Relaxed surfaces of BiOSr3 (Pm-3m)

Miller indices refer to the conventional cell with roughly a = 5.2 Å. A slab's termination, or an adsorbate's site, needn't be the most stable one. Unless it was free, the lattice is the bulk crystal's, which may come from another functional.

A (110) slab (4 Bi, 4 O and 12 Sr atoms), relaxed in r2SCAN+rVV10:
20
Lattice="5.1308 0 0 0 7.2561 0 0 0 29.9121" pbc="T T F"
Sr 2.565 1.875 7.719
Sr 0 6.971 9.141
O 2.565 0.107 9.549
Bi 0 3.449 9.681
Sr 2.565 5.354 11.076
Sr 2.565 1.689 11.347
Sr 0 3.642 13.135
Bi 0 7.217 13.142
O 2.565 3.618 13.186
Sr 2.565 1.814 14.956
Sr 2.565 5.442 14.956
O 2.565 0.01 16.726
Bi 0 3.667 16.77
Sr 0 7.242 16.777
Sr 2.565 1.939 18.565
Sr 2.565 5.53 18.836
Bi 0 0.179 20.231
O 2.565 3.521 20.363
Sr 0 3.913 20.771
Sr 2.565 1.753 22.193

A (110) slab with Sr4O2 beyond the crystal's formula (6 Bi, 8 O and 22 Sr atoms), relaxed in r2SCAN+rVV10:
36
Lattice="7.2561 0 0 0 10.2616 0 0 0 29.9121" pbc="T T F"
Sr 5.145 1.72 7.636
Sr 2.664 8.67 7.913
Sr 4.656 5.37 8.965
Sr 1.788 2.875 9.316
O 4.127 3.04 9.286
O 3.621 7.451 9.647
Bi 0.07 10.253 9.629
Sr 1.779 7.46 11.193
Sr 5.319 8.099 11.172
Sr 5.177 2.414 11.361
Sr 0.255 0.156 12.998
Sr 7.189 5.005 12.999
O 0.081 7.7 13.103
Bi 3.633 5.147 13.195
O 7.039 2.575 13.319
Bi 3.652 10.232 13.311
Sr 5.501 7.76 14.836
Sr 1.808 2.649 14.911
Sr 1.82 7.613 15.001
Sr 5.383 2.502 15.077
Bi 7.233 0.03 16.601
O 3.845 7.687 16.593
Bi 7.251 5.114 16.717
O 3.547 2.562 16.809
Sr 3.695 5.256 16.913
Sr 3.373 10.105 16.914
Sr 5.707 7.847 18.552
Sr 5.565 2.163 18.741
Sr 1.849 2.801 18.719
Bi 3.558 0.009 20.283
O 0.007 2.81 20.266
O 6.757 7.222 20.626
Sr 1.841 7.387 20.596
Sr 6.228 4.891 20.947
Sr 0.964 1.591 21.999
Sr 5.739 8.541 22.276

A (110) slab with Sr4O2 beyond the crystal's formula (6 Bi, 8 O and 22 Sr atoms), relaxed in r2SCAN+rVV10:
36
Lattice="5.1308 0 0 0 14.5121 0 0 0 29.9121" pbc="T T F"
Sr 0 14.487 7.716
O 2.565 14.468 8.11
Sr 2.565 7.39 9.099
Sr 2.565 12.414 9.244
Sr 2.565 1.978 9.302
Sr 0 3.788 11.041
Sr 0 10.735 11.08
Bi 0 0.004 11.415
O 2.565 3.522 11.455
Bi 0 7.262 11.498
O 2.565 10.988 11.462
Sr 2.565 5.413 13.036
Sr 2.565 1.809 13.095
Sr 2.565 9.114 13.067
Sr 2.565 12.732 13.069
Sr 0 0.002 14.945
O 2.565 7.255 14.917
O 2.565 0.001 14.995
Bi 0 3.628 14.956
Sr 0 7.254 14.967
Bi 0 10.884 14.956
Sr 2.565 5.447 16.817
Sr 2.565 9.036 16.843
Sr 2.565 12.654 16.845
Sr 2.565 1.843 16.876
O 2.565 10.781 18.45
Bi 0 14.506 18.414
O 2.565 3.734 18.457
Bi 0 7.252 18.497
Sr 0 11.033 18.832
Sr 0 3.468 18.871
Sr 2.565 5.278 20.61
Sr 2.565 9.354 20.668
Sr 2.565 14.378 20.813
O 2.565 7.3 21.802
Sr 0 7.281 22.197

A (110) slab with Sr2O2 beyond the crystal's formula (6 Bi, 8 O and 20 Sr atoms), relaxed in r2SCAN+rVV10:
34
Lattice="5.1308 0 0 0 14.5121 0 0 0 29.9121" pbc="T T F"
Sr 0 0 7.742
O 2.565 0 8.129
Sr 2.565 1.983 9.365
Sr 2.565 12.529 9.365
Sr 0 3.843 11.1
Sr 0 10.669 11.1
Bi 0 0 11.444
O 2.565 3.513 11.441
O 2.565 11 11.441
Bi 0 7.256 11.548
Sr 2.565 5.491 12.939
Sr 2.565 9.022 12.939
Sr 2.565 1.826 13.141
Sr 2.565 12.686 13.141
Sr 0 7.256 14.935
O 2.565 7.256 14.934
Sr 0 0 14.977
O 2.565 0 14.978
Bi 0 3.628 14.956
Bi 0 10.884 14.956
Sr 2.565 5.43 16.771
Sr 2.565 9.082 16.771
Sr 2.565 1.765 16.973
Sr 2.565 12.747 16.973
Bi 0 0 18.364
O 2.565 3.743 18.471
Bi 0 7.256 18.468
O 2.565 10.769 18.471
Sr 0 3.413 18.812
Sr 0 11.099 18.812
Sr 2.565 5.273 20.547
Sr 2.565 9.239 20.547
O 2.565 7.256 21.784
Sr 0 7.256 22.17

A (110) slab with Sr2 beyond the crystal's formula (6 Bi, 6 O and 20 Sr atoms), relaxed in r2SCAN+rVV10:
32
Lattice="7.2561 0 0 0 10.2616 0 0 0 26.2841" pbc="T T F"
Sr 0 2.565 7.281
Sr 1.873 7.696 7.444
Sr 5.405 7.696 7.459
Sr 3.632 0.476 8.902
Sr 3.632 4.655 8.902
O 3.631 7.696 9.27
Bi 0.001 5.148 9.614
Bi 0.001 10.244 9.614
O 3.63 2.565 9.899
Sr 1.872 7.696 11.136
Sr 5.385 7.696 11.142
Sr 1.809 2.565 11.371
Sr 5.447 2.565 11.376
O 7.254 7.696 13.028
Sr 0 0 13.142
Bi 3.628 0 13.142
Sr 0 5.131 13.142
Bi 3.628 5.131 13.142
O 0.002 2.565 13.256
Sr 1.809 7.696 14.908
Sr 5.447 7.696 14.913
Sr 1.871 2.565 15.142
Sr 5.384 2.565 15.148
O 3.626 7.696 16.385
Bi 7.255 0.017 16.67
Bi 7.255 5.114 16.67
O 3.625 2.565 17.014
Sr 3.624 5.607 17.382
Sr 3.624 9.786 17.382
Sr 1.851 2.565 18.825
Sr 5.383 2.565 18.84
Sr 0 7.696 19.003

A (110) slab with BiSrO beyond the crystal's formula (6 Bi, 6 O and 16 Sr atoms), relaxed in r2SCAN+rVV10:
28
Lattice="7.2561 0 0 0 10.2616 0 0 0 26.2841" pbc="T T F"
Sr 1.563 7.696 7.958
Sr 3.713 0.23 9.163
Sr 3.713 4.9 9.163
O 3.374 7.696 9.541
Bi 0.101 5.171 9.669
Bi 0.101 10.221 9.669
O 3.716 2.565 9.777
Sr 5.436 7.696 10.991
Sr 5.652 2.565 11.106
Sr 1.91 2.565 11.326
Sr 1.885 7.696 11.448
Sr 0 0 13.142
Bi 3.628 0 13.142
O 0.028 2.565 13.119
Sr 0 5.131 13.142
Bi 3.628 5.131 13.142
O 7.228 7.696 13.165
Sr 5.371 2.565 14.836
Sr 5.346 7.696 14.958
Sr 1.604 7.696 15.178
Sr 1.82 2.565 15.293
O 3.54 7.696 16.507
Bi 7.155 0.041 16.616
Bi 7.155 5.09 16.616
O 3.882 2.565 16.743
Sr 3.543 5.361 17.121
Sr 3.543 10.031 17.121
Sr 5.693 2.565 18.326

A (110) slab with Sr6O4 beyond the crystal's formula (4 Bi, 8 O and 18 Sr atoms), relaxed in r2SCAN+rVV10:
30
Lattice="5.1308 0 0 0 14.5121 0 0 0 26.2841" pbc="T T F"
Sr 0 9.59 7.434
Sr 0 14.003 7.853
O 2.565 9.478 8.076
O 2.565 13.992 8.227
Sr 2.565 7.427 9.111
Sr 2.565 11.746 9.179
Sr 2.565 1.438 9.528
Sr 0 3.71 10.996
O 2.565 3.429 11.321
Bi 0 7.329 11.358
Sr 0 10.907 11.444
Bi 0 14.462 11.539
O 2.565 11.006 11.602
Sr 2.565 5.346 13.013
Sr 2.565 1.814 13.142
Sr 2.565 9.07 13.142
Sr 2.565 12.794 13.271
Bi 0 3.678 14.745
O 2.565 7.134 14.682
Sr 0 7.233 14.84
Bi 0 10.811 14.926
O 2.565 0.199 14.963
Sr 0 14.43 15.288
Sr 2.565 2.19 16.756
Sr 2.565 6.394 17.105
Sr 2.565 10.713 17.173
O 2.565 4.148 18.057
O 2.565 8.662 18.208
Sr 0 4.137 18.431
Sr 0 8.55 18.85

A (110) slab with Sr4O2 beyond the crystal's formula (3 Bi, 5 O and 13 Sr atoms), relaxed in r2SCAN+rVV10:
21
Lattice="5.1308 0 0 0 7.2561 0 0 0 33.5401" pbc="T T F"
Sr 4.732 6.132 8.769
Sr 2.32 1.799 9.121
O 2.533 6.804 9.366
Sr 2.302 5.71 11.437
Sr 4.878 3.413 12.72
O 2.317 3.715 13.258
Bi 4.879 7.136 13.301
Sr 2.315 1.729 14.689
Sr 2.317 5.311 15.044
O 2.317 0 16.77
Sr 4.882 0 16.77
Bi 4.882 3.628 16.77
Sr 2.317 1.945 18.496
Sr 2.315 5.527 18.851
Bi 4.879 0.121 20.239
O 2.317 3.541 20.282
Sr 4.878 3.843 20.82
Sr 2.302 1.546 22.104
O 2.533 0.452 24.174
Sr 2.32 5.457 24.42
Sr 4.732 1.124 24.771
